Relaxed structures from a DFT study of Ni(iPr-amd) adsorbed on Ni/Si-terminated NiSi(111)

They can include metastable forms and reference structures, such as a clean host or a free molecule. Learned potentials proposed many of the starting structures, and made any amorphous part.

A slab (C8H17N2Ni57Si64), relaxed in rev-vdW-DF2 with the first 68 atoms held:
148
Lattice="12.7812 0 0 -2.3901 12.0786 0 0 0 27.5" pbc="T T F"
Si 12.391 1.375 6
Si 5.402 4.395 6
Si 11.195 7.415 6
Si 4.207 10.434 6
Ni 7.761 0.351 6.214
Ni 0.773 3.371 6.214
Ni 6.566 6.391 6.214
Ni -0.422 9.41 6.214
Si 2.795 2.331 6.349
Si 8.588 5.351 6.349
Si 1.6 8.37 6.349
Si 7.393 11.39 6.349
Si 8.068 2.721 6.425
Si 1.08 5.741 6.425
Si 6.873 8.76 6.425
Si -0.115 11.78 6.425
Ni 10.09 1.681 6.56
Ni 3.102 4.701 6.56
Ni 8.895 7.721 6.56
Ni 1.907 10.74 6.56
Si 5.46 0.657 6.774
Si 11.253 3.677 6.774
Si 4.265 6.697 6.774
Si 10.058 9.716 6.774
Ni 4.741 2.824 7.511
Ni 10.534 5.844 7.511
Ni 3.546 8.863 7.511
Ni 9.339 11.883 7.511
Ni 1.213 1.257 7.78
Ni 7.007 4.277 7.78
Ni 0.018 7.296 7.78
Ni 5.811 10.316 7.78
Si 7.483 0.404 8.517
Si 0.494 3.424 8.517
Si 6.288 6.443 8.517
Si -0.701 9.463 8.517
Ni 8.646 2.4 8.731
Ni 1.658 5.42 8.731
Ni 7.451 8.439 8.731
Ni 0.463 11.459 8.731
Si 10.668 1.36 8.866
Si 3.16 1.75 8.942
Si 3.68 4.379 8.866
Si 8.953 4.77 8.942
Si 9.473 7.399 8.866
Si 1.965 7.789 8.942
Si 2.485 10.419 8.866
Si 7.758 10.809 8.942
Ni 5.182 0.71 9.077
Ni 10.975 3.73 9.077
Ni 3.987 6.749 9.077
Ni 9.78 9.769 9.077
Si 6.345 2.706 9.291
Si -0.643 5.725 9.291
Si 5.15 8.745 9.291
Si -1.838 11.765 9.291
Ni -0.167 1.853 10.028
Ni 5.627 4.873 10.028
Ni -1.362 7.892 10.028
Ni 4.432 10.912 10.028
Ni 9.087 0.286 10.296
Ni 2.099 3.305 10.296
Ni 7.892 6.325 10.296
Ni 0.903 9.345 10.296
Si 8.368 2.453 11.033
Si 1.38 5.472 11.033
Si 7.173 8.492 11.033
Si 0.185 11.512 11.033
Ni 3.72 1.437 11.23
Ni 9.533 4.438 11.236
Ni 2.53 7.47 11.234
Ni 8.325 10.481 11.226
Si 5.733 0.363 11.415
Si 11.572 3.39 11.444
Si 4.542 6.403 11.419
Si 10.332 9.414 11.411
Si 11.022 0.771 11.476
Si 4.037 3.796 11.463
Si 9.828 6.801 11.481
Si 2.835 9.838 11.479
Ni 6.053 2.741 11.571
Ni -0.928 5.751 11.586
Ni 4.858 8.781 11.571
Ni -2.131 11.797 11.572
Si 1.416 1.736 11.771
Si 7.236 4.742 11.786
Si 0.244 7.759 11.781
Si 6.04 10.778 11.79
Ni 7.678 0.876 12.526
Ni 6.491 6.921 12.532
Ni -0.504 9.937 12.525
Ni 0.713 3.921 12.662
Ni 9.923 2.305 12.839
Ni 2.981 5.335 12.814
Ni 8.739 8.354 12.846
Ni 1.747 11.394 12.852
Si 3.367 1.394 13.567
Si 9.208 4.369 13.626
Si 2.218 7.404 13.627
Si 8.001 10.4 13.63
Ni 11.484 0.431 13.711
Ni 4.517 3.463 13.681
Ni 10.285 6.491 13.722
Ni 3.304 9.503 13.709
Ni 1.032 1.592 13.945
Si 6.432 2.315 13.93
Si 5.221 8.345 13.938
Si -1.751 11.384 13.929
Si 11.859 2.796 14.004
Ni 6.85 4.6 13.978
Si -0.617 5.328 14.007
Si 4.913 5.825 14.026
Ni -0.156 7.659 13.969
Si 10.687 8.869 14.008
Ni 5.636 10.639 13.977
Si 3.705 11.884 14.026
Si 9.263 0.484 14.227
Si 8.067 6.534 14.239
Si 1.081 9.588 14.229
Si 2.367 3.522 14.511
Ni 1.447 5.579 14.794
H 3.506 1.468 15.818
N 2.524 3.185 16.326
H -0.318 7.381 16.449
H 2.238 7.933 16.534
N 1.577 5.27 16.692
H 1.388 0.771 16.806
C 3.209 1.944 16.773
H 5.141 2.917 16.92
C 2.085 4.148 17.183
C 2.288 0.91 17.425
H -0.935 6.014 17.405
C -0.219 6.85 17.408
H 5.107 1.241 17.516
C 4.543 2.186 17.486
C 2.235 7.488 17.54
H 0.424 12.023 17.478
C 1.207 6.357 17.631
H 3.25 7.117 17.748
H -0.498 7.55 18.211
H 1.995 8.281 18.265
H 1.965 1.17 18.443
H 4.443 2.546 18.518
C 2.174 3.925 18.675
H 1.242 5.969 18.658
H 2.546 2.935 18.923
H 1.179 4.032 19.132
H 2.84 4.665 19.142

A slab (C8H17N2Ni57Si64), relaxed in rev-vdW-DF2 with the first 68 atoms held:
148
Lattice="12.7812 0 0 -2.3901 12.0786 0 0 0 27.5" pbc="T T F"
Si 12.391 1.375 6
Si 5.402 4.395 6
Si 11.195 7.415 6
Si 4.207 10.434 6
Ni 7.761 0.351 6.214
Ni 0.773 3.371 6.214
Ni 6.566 6.391 6.214
Ni -0.422 9.41 6.214
Si 2.795 2.331 6.349
Si 8.588 5.351 6.349
Si 1.6 8.37 6.349
Si 7.393 11.39 6.349
Si 8.068 2.721 6.425
Si 1.08 5.741 6.425
Si 6.873 8.76 6.425
Si -0.115 11.78 6.425
Ni 10.09 1.681 6.56
Ni 3.102 4.701 6.56
Ni 8.895 7.721 6.56
Ni 1.907 10.74 6.56
Si 5.46 0.657 6.774
Si 11.253 3.677 6.774
Si 4.265 6.697 6.774
Si 10.058 9.716 6.774
Ni 4.741 2.824 7.511
Ni 10.534 5.844 7.511
Ni 3.546 8.863 7.511
Ni 9.339 11.883 7.511
Ni 1.213 1.257 7.78
Ni 7.007 4.277 7.78
Ni 0.018 7.296 7.78
Ni 5.811 10.316 7.78
Si 7.483 0.404 8.517
Si 0.494 3.424 8.517
Si 6.288 6.443 8.517
Si -0.701 9.463 8.517
Ni 8.646 2.4 8.731
Ni 1.658 5.42 8.731
Ni 7.451 8.439 8.731
Ni 0.463 11.459 8.731
Si 10.668 1.36 8.866
Si 3.16 1.75 8.942
Si 3.68 4.379 8.866
Si 8.953 4.77 8.942
Si 9.473 7.399 8.866
Si 1.965 7.789 8.942
Si 2.485 10.419 8.866
Si 7.758 10.809 8.942
Ni 5.182 0.71 9.077
Ni 10.975 3.73 9.077
Ni 3.987 6.749 9.077
Ni 9.78 9.769 9.077
Si 6.345 2.706 9.291
Si -0.643 5.725 9.291
Si 5.15 8.745 9.291
Si -1.838 11.765 9.291
Ni -0.167 1.853 10.028
Ni 5.627 4.873 10.028
Ni -1.362 7.892 10.028
Ni 4.432 10.912 10.028
Ni 9.087 0.286 10.296
Ni 2.099 3.305 10.296
Ni 7.892 6.325 10.296
Ni 0.903 9.345 10.296
Si 8.368 2.453 11.033
Si 1.38 5.472 11.033
Si 7.173 8.492 11.033
Si 0.185 11.512 11.033
Ni 3.74 1.418 11.237
Ni 9.518 4.45 11.234
Ni 2.532 7.461 11.226
Ni 8.319 10.496 11.23
Si 5.778 0.37 11.443
Si 11.53 3.382 11.42
Si 4.539 6.395 11.411
Si 10.331 9.421 11.415
Si 11.025 0.776 11.464
Si 4.035 3.781 11.481
Si 9.823 6.818 11.479
Si 2.839 9.83 11.476
Ni 6.06 2.732 11.586
Ni -0.935 5.761 11.571
Ni 4.857 8.778 11.572
Ni -2.13 11.8 11.571
Si 1.443 1.722 11.786
Si 7.232 4.739 11.78
Si 0.247 7.758 11.79
Si 6.014 10.795 11.77
Ni 0.698 3.901 12.532
Ni 6.484 6.917 12.525
Ni -0.506 9.935 12.526
Ni 7.7 0.901 12.661
Ni 9.969 2.314 12.814
Ni 2.945 5.334 12.846
Ni 1.739 11.363 12.839
Ni 8.734 8.374 12.852
Si 3.414 1.349 13.626
Si 9.206 4.384 13.628
Si 2.208 7.379 13.63
Si 7.964 10.452 13.567
Ni 11.503 0.443 13.684
Ni 4.491 3.47 13.721
Ni 10.291 6.483 13.709
Ni 3.3 9.489 13.711
Si -0.573 5.325 13.938
Si 5.237 8.363 13.929
Ni 5.628 10.65 13.943
Si -1.752 11.373 13.93
Ni 1.056 1.58 13.978
Si 6.37 2.306 14.006
Si 11.9 2.805 14.026
Ni 6.832 4.638 13.969
Si 4.894 5.849 14.008
Ni -0.158 7.618 13.977
Si 10.693 8.864 14.025
Si 3.675 11.854 14.004
Si 2.273 3.514 14.238
Si 8.069 6.567 14.23
Si 1.079 9.542 14.227
Si 9.351 0.499 14.511
Ni 8.434 2.557 14.795
H 8.065 10.504 15.82
N 9.505 0.162 16.326
H 6.666 4.36 16.447
H 9.222 4.913 16.539
N 8.563 2.248 16.691
H 5.944 9.847 16.823
C 7.784 10.99 16.774
H 9.734 11.927 16.902
C 9.072 1.127 17.183
H 6.049 2.988 17.396
C 6.764 3.826 17.404
C 6.848 9.976 17.438
C 9.217 4.466 17.544
H 7.359 9.002 17.495
H 9.673 10.255 17.507
C 9.127 11.211 17.476
C 8.19 3.334 17.631
H 10.232 4.095 17.755
H 6.48 4.521 18.209
H 8.975 5.257 18.27
H 6.534 10.249 18.454
H 9.043 11.578 18.507
C 9.17 0.91 18.676
H 8.221 2.945 18.657
H 7.169 12.005 18.926
H 8.177 1.003 19.137
H 9.828 1.661 19.137

A slab (C8H17N2Ni57Si64), relaxed in rev-vdW-DF2 with the first 68 atoms held:
148
Lattice="12.7812 0 0 -2.3901 12.0786 0 0 0 27.5" pbc="T T F"
Si 12.391 1.375 6
Si 5.402 4.395 6
Si 11.195 7.415 6
Si 4.207 10.434 6
Ni 7.761 0.351 6.214
Ni 0.773 3.371 6.214
Ni 6.566 6.391 6.214
Ni -0.422 9.41 6.214
Si 2.795 2.331 6.349
Si 8.588 5.351 6.349
Si 1.6 8.37 6.349
Si 7.393 11.39 6.349
Si 8.068 2.721 6.425
Si 1.08 5.741 6.425
Si 6.873 8.76 6.425
Si -0.115 11.78 6.425
Ni 10.09 1.681 6.56
Ni 3.102 4.701 6.56
Ni 8.895 7.721 6.56
Ni 1.907 10.74 6.56
Si 5.46 0.657 6.774
Si 11.253 3.677 6.774
Si 4.265 6.697 6.774
Si 10.058 9.716 6.774
Ni 4.741 2.824 7.511
Ni 10.534 5.844 7.511
Ni 3.546 8.863 7.511
Ni 9.339 11.883 7.511
Ni 1.213 1.257 7.78
Ni 7.007 4.277 7.78
Ni 0.018 7.296 7.78
Ni 5.811 10.316 7.78
Si 7.483 0.404 8.517
Si 0.494 3.424 8.517
Si 6.288 6.443 8.517
Si -0.701 9.463 8.517
Ni 8.646 2.4 8.731
Ni 1.658 5.42 8.731
Ni 7.451 8.439 8.731
Ni 0.463 11.459 8.731
Si 10.668 1.36 8.866
Si 3.16 1.75 8.942
Si 3.68 4.379 8.866
Si 8.953 4.77 8.942
Si 9.473 7.399 8.866
Si 1.965 7.789 8.942
Si 2.485 10.419 8.866
Si 7.758 10.809 8.942
Ni 5.182 0.71 9.077
Ni 10.975 3.73 9.077
Ni 3.987 6.749 9.077
Ni 9.78 9.769 9.077
Si 6.345 2.706 9.291
Si -0.643 5.725 9.291
Si 5.15 8.745 9.291
Si -1.838 11.765 9.291
Ni -0.167 1.853 10.028
Ni 5.627 4.873 10.028
Ni -1.362 7.892 10.028
Ni 4.432 10.912 10.028
Ni 9.087 0.286 10.296
Ni 2.099 3.305 10.296
Ni 7.892 6.325 10.296
Ni 0.903 9.345 10.296
Si 8.368 2.453 11.033
Si 1.38 5.472 11.033
Si 7.173 8.492 11.033
Si 0.185 11.512 11.033
Ni 3.72 1.438 11.239
Ni 9.53 4.44 11.235
Ni 2.53 7.471 11.228
Ni 8.325 10.479 11.225
Si 5.731 0.361 11.418
Si 11.563 3.388 11.437
Si 4.546 6.407 11.413
Si 10.334 9.414 11.413
Si 11.022 0.768 11.478
Si 4.039 3.796 11.46
Si 9.824 6.804 11.485
Si 2.833 9.838 11.485
Ni 6.054 2.741 11.574
Ni -0.933 5.754 11.581
Ni 4.858 8.784 11.57
Ni -2.131 11.794 11.572
Si 1.418 1.732 11.776
Si 7.234 4.744 11.787
Si 0.243 7.76 11.783
Si 6.04 10.779 11.79
Ni 7.676 0.877 12.527
Ni 6.492 6.924 12.531
Ni -0.503 9.939 12.532
Ni 0.71 3.911 12.637
Ni 9.919 2.305 12.836
Ni 2.986 5.339 12.799
Ni 8.739 8.36 12.851
Ni 1.745 11.39 12.861
Si 3.364 1.389 13.585
Si 9.203 4.372 13.624
Si 2.227 7.417 13.617
Si 8.003 10.406 13.629
Ni 11.484 0.437 13.714
Ni 4.512 3.46 13.683
Ni 10.274 6.5 13.73
Ni 3.304 9.507 13.718
Si 6.428 2.312 13.935
Si 5.223 8.349 13.936
Si -1.749 11.39 13.934
Ni 1.033 1.599 13.954
Si 11.856 2.8 13.997
Ni 6.847 4.598 13.978
Si -0.647 5.315 13.976
Si 4.913 5.824 14.02
Ni -0.16 7.659 13.971
Si 10.69 8.873 14.019
Ni 5.637 10.642 13.977
Si 3.705 11.885 14.028
Si 9.262 0.489 14.229
Si 8.058 6.537 14.245
Si 1.077 9.578 14.25
Si 2.363 3.541 14.498
Ni 1.426 5.582 14.714
H 3.576 1.613 15.908
N 2.401 3.23 16.319
H 0.19 6.95 16.499
N 1.269 5.223 16.576
C 3.2 2.087 16.834
H 1.478 0.769 16.966
H 5.025 3.251 16.959
C 1.749 4.121 17.125
H 11.415 5.142 17.18
C 0.491 6.259 17.306
H 3.006 0.062 17.537
C 2.4 0.981 17.528
C 4.466 2.529 17.572
H 5.112 1.654 17.741
H 2.246 7.469 17.695
C -0.825 5.762 17.912
H 11.321 6.63 18.144
C 1.36 7.108 18.238
H 2.134 1.212 18.568
H 4.269 2.989 18.551
C 1.538 3.786 18.578
H 0.783 7.985 18.569
H 0.691 3.086 18.666
H -0.701 5.182 18.835
H 2.413 3.303 19.016
H 1.704 6.577 19.137
H 1.308 4.674 19.165
